Relaxed surfaces of ScTe (P-3m1)

Miller indices refer to the conventional cell with roughly a = 4.1 Å, c = 17.1 Å. A slab's termination, or an adsorbate's site, needn't be the most stable one. Unless it was free, the lattice is the bulk crystal's, which may come from another functional.

A (10-12) slab (20 Sc and 20 Te atoms), relaxed in r2SCAN+rVV10 with the first 14 atoms held:
40
Lattice="4.1177 0 0 0 18.5648 0 0 0 28.3061" pbc="T T F"
Sc 0 5.877 12.083
Te 2.059 3.803 12.507
Sc 0 13.085 12.507
Sc 0 1.728 12.931
Te 2.059 18.305 13.392
Sc 0 16.311 13.849
Te 0 10.569 14.035
Te 2.059 14.231 14.271
Sc 2.059 8.489 14.457
Te 0 6.495 14.915
Sc 2.059 4.507 15.375
Te 0 2.433 15.799
Sc 2.059 11.715 15.799
Sc 2.059 0.358 16.224
Te 0 13.212 7.47
Te 0 9.084 8.004
Sc 2.059 11.17 8.154
Sc 2.059 7.267 9.019
Te 0 5.128 9.054
Sc 2.059 14.226 9.287
Sc 2.059 3.167 9.842
Te 0 1.074 9.851
Sc 2.059 17.725 10.671
Sc 0 9.755 10.936
Te 2.059 11.845 10.875
Te 0 15.601 10.928
Te 2.059 7.88 11.709
Te 0 16.92 16.598
Te 2.059 9.199 17.378
Te 0 12.955 17.431
Sc 2.059 15.045 17.37
Sc 0 7.075 17.635
Sc 0 3.069 18.464
Te 2.059 5.161 18.455
Sc 0 10.574 19.019
Te 2.059 1.107 19.252
Sc 0 17.533 19.287
Sc 0 13.63 20.152
Te 2.059 15.716 20.303
Te 2.059 11.588 20.836

A (10-15) slab (50 Sc and 50 Te atoms), relaxed in r2SCAN+rVV10 with the first 34 atoms held:
100
Lattice="8.2353 0 0 2.0588 24.7325 0 0 0 27.2566" pbc="T T F"
Te 2.059 11.532 11.553
Te 6.177 11.532 11.553
Te 2.059 21.453 11.581
Te 6.177 21.453 11.581
Sc 4.118 23.459 11.953
Sc 8.235 23.459 11.953
Te 4.118 0.798 12.393
Te 8.235 0.798 12.393
Sc 2.059 2.869 12.832
Sc 6.177 2.869 12.832
Te 4.118 4.875 13.204
Te 8.235 4.875 13.204
Te 4.118 14.796 13.233
Te 8.235 14.796 13.233
Sc 2.059 6.886 13.581
Sc 6.177 6.886 13.581
Sc 4.118 11.879 13.628
Sc 8.235 11.879 13.628
Sc 2.059 16.871 13.676
Sc 6.177 16.871 13.676
Te 4.118 8.961 14.024
Te 8.235 8.961 14.024
Te 4.118 18.882 14.053
Te 8.235 18.882 14.053
Sc 2.059 20.888 14.425
Sc 6.177 20.888 14.425
Te 4.118 22.959 14.864
Te 8.235 22.959 14.864
Sc 4.118 0.298 15.303
Sc 8.235 0.298 15.303
Te 2.059 2.304 15.675
Te 6.177 2.304 15.675
Te 2.059 12.225 15.704
Te 6.177 12.225 15.704
Te 8.236 6.159 7.277
Te 4.118 9.806 7.654
Te 8.236 10.507 7.83
Sc 1.685 8.282 8.135
Sc 6.551 8.282 8.135
Te 4.116 19.89 8.166
Te 8.236 19.865 8.204
Sc 2.337 11.868 8.779
Sc 5.899 11.868 8.779
Te 8.236 14.133 8.901
Te 4.118 14.179 8.891
Sc 8.24 17.012 8.928
Sc 4.113 17.067 8.908
Sc 2.053 21.859 8.862
Sc 6.182 21.856 8.863
Te 4.12 24.005 8.89
Te 8.233 24.006 8.885
Sc 4.123 1.245 9.682
Sc 8.23 1.24 9.682
Te 2.047 3.344 9.764
Te 6.188 3.35 9.766
Sc 8.237 5.515 10.125
Sc 4.116 5.261 10.476
Sc 4.118 9.666 10.65
Sc 8.235 9.54 10.733
Te 6.109 7.449 10.779
Te 2.127 7.45 10.779
Te 2.068 17.39 10.814
Te 6.168 17.387 10.807
Sc 2.052 14.472 11.074
Sc 6.184 14.471 11.075
Sc 4.12 19.487 11.118
Sc 8.233 19.463 11.164
Sc 4.12 4.294 16.093
Sc 8.233 4.27 16.139
Sc 2.066 9.285 16.182
Sc 6.169 9.286 16.182
Te 2.05 6.367 16.443
Te 6.185 6.37 16.449
Sc 4.118 14.217 16.524
Te 1.991 16.307 16.478
Te 6.244 16.308 16.478
Sc 8.235 14.091 16.607
Sc 8.237 18.496 16.78
Sc 4.116 18.242 17.131
Te 2.07 20.413 17.492
Te 6.165 20.407 17.491
Sc 4.123 22.517 17.574
Sc 8.23 22.512 17.574
Sc 4.113 6.745 18.329
Sc 8.24 6.69 18.349
Sc 2.065 1.898 18.394
Sc 6.171 1.901 18.393
Te 4.117 9.624 18.356
Te 8.235 9.578 18.366
Te 2.056 24.484 18.367
Te 6.179 24.483 18.372
Sc 1.781 11.889 18.478
Sc 6.454 11.889 18.478
Te 4.117 3.892 19.052
Te 8.237 3.867 19.09
Sc 2.433 15.475 19.122
Sc 5.802 15.475 19.122
Te 4.117 13.251 19.427
Te 8.235 13.951 19.603
Te 4.117 17.598 19.98

A (10-14) slab (20 Sc and 20 Te atoms), relaxed in r2SCAN+rVV10 with the first 20 atoms held:
40
Lattice="4.1177 0 0 0 22.2991 0 0 0 24.5563" pbc="T T F"
Te 0 20.592 10.191
Sc 2.059 0.405 10.402
Te 0 2.445 10.553
Sc 2.059 4.48 10.701
Te 0 6.587 10.908
Sc 0 17.737 10.908
Sc 2.059 8.694 11.115
Te 0 10.73 11.262
Sc 2.059 12.77 11.414
Te 0 14.882 11.624
Te 2.059 18.311 12.932
Sc 0 20.423 13.143
Te 2.059 0.164 13.294
Sc 0 2.199 13.442
Te 2.059 4.306 13.649
Sc 2.059 15.456 13.649
Sc 0 6.413 13.856
Te 2.059 8.449 14.003
Sc 0 10.489 14.155
Te 2.059 12.6 14.365
Te 2.059 0.516 7.391
Te 2.059 4.687 7.586
Sc 0 2.566 7.808
Te 2.059 8.837 7.968
Sc 0 6.709 8.168
Te 2.059 12.984 8.302
Sc 2.059 20.051 8.356
Sc 0 10.899 8.529
Te 2.059 17.156 8.709
Sc 0 14.978 8.852
Sc 2.059 18.215 15.705
Te 0 16.037 15.848
Sc 2.059 22.294 16.027
Sc 0 13.142 16.2
Te 0 20.209 16.254
Sc 2.059 4.184 16.388
Te 0 2.056 16.589
Sc 2.059 8.328 16.748
Te 0 6.207 16.97
Te 0 10.378 17.165

A (10-13) slab (40 Sc and 40 Te atoms), relaxed in r2SCAN+rVV10 with the first 38 atoms held:
80
Lattice="8.2353 0 0 2.0588 20.2048 0 0 0 27.0005" pbc="T T F"
Te 4.118 15.585 11.573
Te 8.235 15.585 11.573
Sc 2.059 13.464 11.65
Sc 6.177 13.464 11.65
Te 4.118 11.422 11.777
Te 8.235 11.422 11.777
Sc 2.059 9.386 11.907
Sc 6.177 9.386 11.907
Te 4.118 7.27 11.988
Te 8.235 7.27 11.988
Sc 2.059 5.154 12.068
Sc 6.177 5.154 12.068
Te 4.118 3.118 12.199
Te 8.235 3.118 12.199
Sc 2.059 1.076 12.325
Sc 6.177 1.076 12.325
Te 2.059 19.16 12.403
Te 6.177 19.16 12.403
Sc 2.059 16.429 13.5
Sc 6.177 16.429 13.5
Te 2.059 13.697 14.598
Te 6.177 13.697 14.598
Sc 4.118 11.576 14.675
Sc 8.235 11.576 14.675
Te 2.059 9.534 14.802
Te 6.177 9.534 14.802
Sc 4.118 7.498 14.932
Sc 8.235 7.498 14.932
Te 2.059 5.382 15.013
Te 6.177 5.382 15.013
Sc 4.118 3.266 15.093
Sc 8.235 3.266 15.093
Te 2.059 1.23 15.224
Te 6.177 1.23 15.224
Te 4.118 17.272 15.428
Te 8.235 17.272 15.428
Sc 2.059 19.393 15.35
Sc 6.177 19.393 15.35
Sc 2.057 19.928 8.142
Te 2.06 17.186 8.341
Te 6.181 13.137 8.489
Te 2.056 13.257 8.541
Te 6.176 17.386 8.475
Te 2.069 9.104 8.751
Te 6.166 9.141 8.772
Sc 4.249 15.226 8.829
Sc 8.105 15.232 8.828
Te 6.209 5.033 8.899
Te 2.028 5.054 8.912
Sc 4.08 11.213 9.052
Sc 8.274 11.199 9.052
Te 2.167 0.944 9.325
Te 6.068 0.946 9.327
Sc 4.144 7.055 9.26
Sc 8.211 7.103 9.256
Sc 8.241 2.993 9.45
Sc 4.114 3.151 9.463
Sc 4.051 18.326 10.365
Sc 8.301 18.327 10.366
Sc 4.184 14.531 16.635
Sc 8.169 14.53 16.635
Sc 2.063 9.501 17.537
Sc 6.171 9.659 17.55
Sc 6.201 5.549 17.744
Sc 2.032 5.597 17.741
Te 4.009 11.709 17.676
Te 8.344 11.707 17.674
Sc 2.097 1.439 17.949
Sc 6.138 1.453 17.948
Te 4.148 7.598 18.088
Te 8.203 7.62 18.102
Te 4.107 3.548 18.25
Te 8.246 3.511 18.228
Sc 3.987 17.631 18.172
Sc 8.366 17.625 18.173
Te 2.06 15.471 18.526
Te 6.18 19.6 18.459
Te 2.055 19.72 18.512
Te 6.176 15.671 18.66
Sc 6.178 12.929 18.859

A (10-13) slab (20 Sc and 20 Te atoms), relaxed in r2SCAN+rVV10 with the first 18 atoms held:
40
Lattice="4.1177 0 0 2.0588 20.2048 0 0 0 25.9031" pbc="T T F"
Sc 4.118 7.8 10.553
Te 2.059 5.758 10.679
Sc 4.118 3.722 10.81
Te 2.059 1.606 10.89
Sc 2.059 19.695 10.971
Te 4.118 17.659 11.101
Sc 2.059 15.616 11.228
Te 4.118 13.496 11.305
Sc 4.118 10.764 12.403
Te 4.118 8.032 13.5
Sc 2.059 5.912 13.578
Te 4.118 3.87 13.705
Sc 2.059 1.833 13.835
Te 2.059 19.922 13.915
Sc 4.118 17.807 13.996
Te 2.059 15.77 14.126
Te 2.059 11.608 14.331
Sc 4.118 13.728 14.253
Te 4.118 11.719 7.41
Te 4.118 7.582 7.453
Te 4.118 3.457 7.671
Sc 2.059 9.668 7.775
Te 2.059 19.532 7.852
Sc 2.059 5.549 7.953
Sc 2.059 1.402 8.16
Te 2.059 15.43 8.236
Sc 4.118 17.465 8.365
Sc 2.059 12.643 9.3
Te 2.059 9.923 10.553
Sc 2.059 8.853 15.603
Sc 4.118 3.934 16.466
Te 2.059 6.038 16.54
Sc 2.059 20.125 16.642
Sc 2.059 16.035 16.843
Te 2.059 1.96 16.998
Sc 2.059 12.113 17.05
Te 4.118 18.106 17.152
Te 4.118 14.08 17.408
Te 4.118 10.037 17.513
Sc 4.118 7.32 17.979

A (10-11) slab (30 Sc and 30 Te atoms), relaxed in r2SCAN+rVV10 with the first 22 atoms held:
60
Lattice="8.2353 0 0 2.0588 17.5072 0 0 0 25.3738" pbc="T T F"
Te 2.059 7.664 10.941
Te 6.177 7.664 10.941
Te 4.118 14.597 11.169
Te 8.235 14.597 11.169
Sc 4.118 5.707 11.748
Sc 8.235 5.707 11.748
Sc 2.059 12.634 11.975
Sc 6.177 12.634 11.975
Te 2.059 3.841 12.574
Te 6.177 3.841 12.574
Sc 2.059 16.054 12.687
Sc 6.177 16.054 12.687
Te 4.118 10.761 12.8
Te 8.235 10.761 12.8
Sc 4.118 1.968 13.399
Sc 8.235 1.968 13.399
Sc 2.059 8.895 13.626
Sc 6.177 8.895 13.626
Te 2.059 0.005 14.204
Te 6.177 0.005 14.204
Te 4.118 6.938 14.433
Te 8.235 6.938 14.433
Te 8.247 7.925 7.513
Te 2.055 15.327 7.594
Te 6.181 15.321 7.585
Te 8.243 3.52 7.877
Sc 4.118 13.474 8.621
Sc 8.234 13.452 8.626
Sc 1.5 5.842 8.793
Sc 6.729 5.858 8.776
Te 4.125 4.536 8.92
Te 2.067 11.447 9.129
Te 6.167 11.439 9.131
Sc 4.124 16.633 9.202
Sc 8.231 16.641 9.207
Sc 6.31 2.777 9.95
Sc 1.94 2.794 9.981
Sc 8.239 9.519 9.997
Sc 4.11 9.715 10.291
Te 4.117 0.776 10.609
Te 8.24 0.679 10.669
Te 6.172 13.923 14.704
Te 2.059 13.825 14.765
Sc 2.067 4.887 15.082
Sc 6.173 5.082 15.376
Sc 4.236 11.808 15.392
Sc 8.101 11.824 15.424
Te 4.11 3.155 16.245
Te 8.245 3.163 16.242
Sc 4.112 15.476 16.172
Sc 8.24 15.468 16.167
Te 2.051 10.066 16.453
Sc 7.683 8.744 16.598
Sc 4.677 8.76 16.581
Sc 6.178 1.15 16.748
Sc 2.058 1.128 16.753
Te 6.169 11.082 17.497
Te 2.054 16.788 17.788
Te 6.181 16.782 17.779
Te 6.165 6.676 17.86

A (01-16) slab (25 Sc and 25 Te atoms), relaxed in r2SCAN+rVV10:
50
Lattice="4.1177 0 0 0 27.4149 0 0 0 25.042" pbc="T T F"
Te 2.059 2.09 7.358
Te 2.059 7.921 7.598
Sc 2.059 5.033 7.862
Te 2.059 13.71 7.952
Sc 0 0.134 8.133
Te 2.059 19.431 8.138
Sc 2.059 10.804 8.271
Te 2.059 25.306 8.32
Sc 2.059 16.558 8.622
Sc 2.059 22.299 8.744
Te 0 4.756 9.746
Sc 0 7.704 9.701
Sc 0 13.511 10.05
Te 0 10.604 10.096
Sc 2.059 2.714 10.247
Sc 0 19.395 10.224
Te 0 16.442 10.469
Sc 0 25.169 10.472
Te 0 22.278 10.581
Te 0 0.717 10.886
Te 2.059 7.583 11.908
Sc 2.059 10.534 12.044
Te 2.059 13.429 12.321
Sc 0 5.566 12.521
Sc 2.059 16.358 12.482
Te 2.059 19.274 12.521
Sc 2.059 22.189 12.56
Te 2.059 25.118 12.721
Sc 2.059 0.598 12.998
Te 2.059 3.549 13.134
Te 0 10.416 14.156
Te 0 16.27 14.461
Sc 0 13.379 14.57
Te 0 22.105 14.573
Sc 2.059 8.418 14.795
Sc 0 19.152 14.818
Te 0 0.528 14.946
Sc 0 25.036 14.992
Sc 0 3.428 15.342
Te 0 6.376 15.296
Sc 2.059 16.249 16.298
Sc 2.059 21.989 16.42
Te 2.059 13.241 16.722
Sc 2.059 0.329 16.771
Sc 0 10.998 16.909
Te 2.059 19.116 16.904
Te 2.059 24.837 17.09
Sc 2.059 6.1 17.18
Te 2.059 3.211 17.444
Te 2.059 9.042 17.684

A (10-15) slab (25 Sc and 25 Te atoms), relaxed in r2SCAN+rVV10 with the first 20 atoms held:
50
Lattice="4.1177 0 0 2.0588 24.7325 0 0 0 26.8173" pbc="T T F"
Sc 4.118 9.457 11.109
Sc 2.059 14.449 11.157
Sc 4.118 19.442 11.205
Te 2.059 11.532 11.553
Te 2.059 21.453 11.581
Sc 4.118 23.459 11.953
Te 4.118 0.798 12.393
Sc 2.059 2.869 12.832
Te 4.118 4.875 13.204
Te 4.118 14.796 13.233
Sc 2.059 6.886 13.581
Sc 4.118 11.879 13.628
Sc 2.059 16.871 13.676
Te 4.118 8.961 14.024
Te 4.118 18.882 14.053
Sc 2.059 20.888 14.425
Te 4.118 22.959 14.864
Sc 4.118 0.298 15.303
Te 2.059 2.304 15.675
Te 2.059 12.225 15.704
Te 4.118 6.089 7.395
Sc 2.059 7.935 8.094
Te 4.118 10.098 8.081
Te 4.118 19.884 8.219
Sc 2.059 12.031 8.826
Te 4.118 14.169 8.899
Sc 4.118 17.064 8.91
Sc 2.059 21.864 8.869
Te 4.118 23.995 8.881
Sc 4.118 1.21 9.678
Te 2.059 3.303 9.808
Sc 4.118 5.401 10.202
Te 2.059 7.413 10.812
Te 2.059 17.365 10.807
Sc 4.118 4.271 16.141
Sc 2.059 9.29 16.216
Te 2.059 16.259 16.387
Te 2.059 6.376 16.454
Sc 4.118 14.167 16.462
Sc 4.118 18.277 16.942
Te 2.059 20.366 17.51
Sc 4.118 22.497 17.57
Sc 4.118 6.762 18.341
Sc 2.059 1.917 18.399
Te 4.118 9.674 18.395
Te 2.059 24.478 18.364
Sc 2.059 11.895 18.481
Te 4.118 3.903 19.083
Sc 2.059 15.726 19.064
Te 4.118 13.752 19.428

A (10-16) slab (50 Sc and 50 Te atoms), relaxed in r2SCAN+rVV10 with the first 34 atoms held:
100
Lattice="8.2353 0 0 0 27.4149 0 0 0 26.0476" pbc="T T F"
Te 0 13.341 10.986
Te 4.118 13.341 10.986
Sc 2.059 21.25 11.353
Sc 6.177 21.25 11.353
Sc 0 4.598 11.479
Sc 4.118 4.598 11.479
Te 0 23.219 11.909
Te 4.118 23.219 11.909
Te 2.059 6.563 12.031
Te 6.177 6.563 12.031
Sc 2.059 25.184 12.46
Sc 6.177 25.184 12.46
Sc 0 8.532 12.587
Sc 4.118 8.532 12.587
Te 2.059 16.44 12.953
Te 6.177 16.44 12.953
Sc 2.059 13.499 13.085
Sc 6.177 13.499 13.085
Te 0 27.207 13.085
Te 4.118 27.207 13.085
Te 2.059 10.558 13.216
Te 6.177 10.558 13.216
Sc 0 18.467 13.582
Sc 4.118 18.467 13.582
Sc 2.059 1.815 13.709
Sc 6.177 1.815 13.709
Te 2.059 20.436 14.139
Te 6.177 20.436 14.139
Te 0 3.78 14.26
Te 4.118 3.78 14.26
Sc 0 22.401 14.69
Sc 4.118 22.401 14.69
Sc 2.059 5.749 14.817
Sc 6.177 5.749 14.817
Te 0.001 6.248 7.351
Te 0.002 1.891 7.503
Te 2.062 12.283 7.532
Te 6.174 12.284 7.531
Sc 0.001 14.076 8.27
Sc 4.117 14.086 8.267
Te 2.057 21.968 8.415
Te 6.177 21.972 8.414
Te 4.118 5.369 8.519
Te 2.055 16.253 8.54
Te 6.181 16.255 8.54
Sc 1.503 4.09 8.565
Sc 6.735 4.089 8.563
Sc 1.974 19.1 8.858
Sc 6.261 19.104 8.856
Sc 0.001 23.884 9.232
Sc 4.116 23.882 9.242
Sc 1.937 7.297 9.325
Sc 6.3 7.298 9.326
Te 2.04 25.969 9.454
Te 6.195 25.968 9.454
Te 4.118 9.274 9.671
Te 0.001 9.417 9.751
Sc 8.234 0.619 10.122
Sc 2.109 11.325 10.268
Sc 6.127 11.326 10.267
Sc 4.119 0.315 10.425
Te 4.118 19.221 10.725
Sc 4.12 16.297 10.776
Sc 8.233 16.307 10.778
Te 0 19.232 10.82
Te 2.134 2.505 10.88
Te 6.102 2.507 10.879
Te 0.01 13.649 15.117
Te 4.109 13.623 15.103
Te 2.12 24.505 15.339
Te 6.116 24.505 15.337
Te 0.009 7.774 15.357
Te 4.108 7.78 15.438
Sc 0.025 10.697 15.384
Sc 4.092 10.695 15.388
Sc 4.117 26.695 15.745
Sc 2.112 15.603 15.819
Sc 0 26.487 15.837
Sc 6.117 15.633 15.874
Te 0.017 17.529 16.438
Te 4.094 17.682 16.495
Te 2.035 1.026 16.759
Te 6.2 1.024 16.759
Sc 1.912 19.698 16.845
Sc 6.311 19.67 16.847
Sc 4.12 3.135 16.931
Sc 8.233 3.138 16.938
Sc 1.986 7.941 17.321
Sc 6.246 7.946 17.295
Sc 1.507 22.799 17.531
Sc 6.725 22.786 17.52
Te 2.054 10.817 17.638
Te 6.179 10.813 17.588
Te 4.116 21.573 17.644
Te 2.058 5.055 17.752
Te 6.177 5.06 17.75
Sc 4.067 12.949 17.811
Sc 0.042 12.956 17.813
Te 6.165 14.702 18.644
Te 8.231 20.756 18.875

A (10-10) slab (15 Sc and 15 Te atoms), relaxed in r2SCAN+rVV10 with the first 10 atoms held:
30
Lattice="4.1177 0 0 0 17.1402 0 0 0 26.7867" pbc="T T F"
Te 2.059 5.159 12.205
Sc 2.059 10.322 12.205
Te 2.059 15.404 12.205
Sc 0 0 13.393
Sc 0 3.494 13.393
Te 0 8.57 13.393
Sc 0 13.646 13.393
Te 2.059 1.736 14.582
Sc 2.059 6.818 14.582
Te 2.059 11.981 14.582
Sc 2.059 6.52 8.184
Te 0 4.604 8.266
Te 0 15.395 8.512
Te 2.059 8.68 9.818
Sc 2.059 16.993 9.843
Sc 2.059 3.536 9.944
Sc 2.059 13.804 9.925
Sc 0 6.692 10.706
Te 0 11.986 10.899
Te 0 1.671 10.971
Te 0 15.469 15.816
Te 0 5.154 15.888
Sc 0 10.448 16.081
Sc 2.059 13.604 16.842
Sc 2.059 0.148 16.944
Sc 2.059 3.336 16.861
Te 2.059 8.461 16.969
Te 0 1.746 18.275
Te 0 12.536 18.521
Sc 2.059 10.62 18.603

A (0001) slab (10 Sc and 10 Te atoms), relaxed in r2SCAN+rVV10:
20
Lattice="4.1177 0 0 0 7.132 0 0 0 32.0402" pbc="T T F"
Te 0 7.016 7.408
Sc 2.059 0.905 9.145
Sc 0 5.005 9.347
Te 0 2.438 10.618
Te 2.059 5.926 11.065
Sc 0 0.23 12.495
Sc 2.059 3.377 12.489
Te 0 4.743 14.195
Te 2.059 1.2 14.364
Sc 2.059 3.664 16.011
Sc 0 7.034 16.029
Te 0 2.366 17.676
Te 2.059 5.955 17.845
Sc 2.059 3.336 19.545
Sc 0 0.189 19.551
Te 0 4.772 20.975
Te 2.059 1.128 21.423
Sc 2.059 5.693 22.693
Sc 0 2.661 22.896
Te 2.059 3.682 24.632

A (11-25) slab (30 Sc and 30 Te atoms), relaxed in r2SCAN+rVV10 with the first 25 atoms held:
60
Lattice="7.132 0 0 3.566 19.9939 0 0 0 27.323" pbc="T T F"
Te 7.132 3.107 11.897
Te 5.943 7.091 11.888
Te 4.755 11.085 11.885
Te 5.943 15.122 11.908
Te 4.755 19.117 11.905
Sc 3.566 8.518 12.745
Sc 5.943 0.545 12.759
Sc 4.755 4.609 12.799
Sc 7.132 12.574 12.779
Sc 3.566 16.629 12.813
Te 8.321 10.025 13.65
Te 3.566 2.047 13.661
Te 2.377 6.031 13.653
Te 9.509 14.062 13.673
Te 8.321 18.057 13.67
Sc 7.132 7.458 14.51
Sc 3.566 11.514 14.544
Sc 5.943 19.479 14.524
Sc 1.189 3.549 14.564
Sc 7.132 15.569 14.578
Te 7.132 0.987 15.426
Te 5.943 4.971 15.418
Te 4.755 8.965 15.415
Te 5.943 13.002 15.438
Te 4.755 16.997 15.435
Te 5.748 8.616 7.983
Sc 6.711 11.197 8.028
Te 4.804 13.228 8.279
Sc 3.906 10.502 9.305
Sc 7.186 14.431 9.539
Sc 4.444 6.72 9.606
Te 3.501 4.111 10.004
Te 2.183 8.195 10.041
Te 9.429 16.173 10.041
Te 4.685 0.18 10.112
Te 8.451 11.979 10.098
Sc 6.865 9.548 10.718
Sc 3.543 13.676 10.976
Sc 2.481 1.656 11.173
Sc 1.28 5.623 11.168
Sc 7.22 17.737 11.158
Sc 4.654 2.457 16.154
Sc 3.461 6.348 16.167
Sc 7.141 10.421 16.364
Sc 9.6 18.418 16.36
Sc 3.674 14.556 16.473
Te 8.319 15.971 17.229
Te 8.392 7.917 17.283
Te 2.219 12.119 17.274
Te 7.302 19.836 17.267
Te 2.405 3.888 17.357
Sc 1.447 1.222 17.747
Sc 3.489 9.68 17.761
Sc 5.835 17.29 18.019
Sc 6.795 13.632 18.065
Te 5.799 10.919 19.025
Te 3.679 19.044 19.062
Sc 3.237 16.238 19.225
Sc 4.052 13.175 19.279
Te 5.717 15.296 20.326
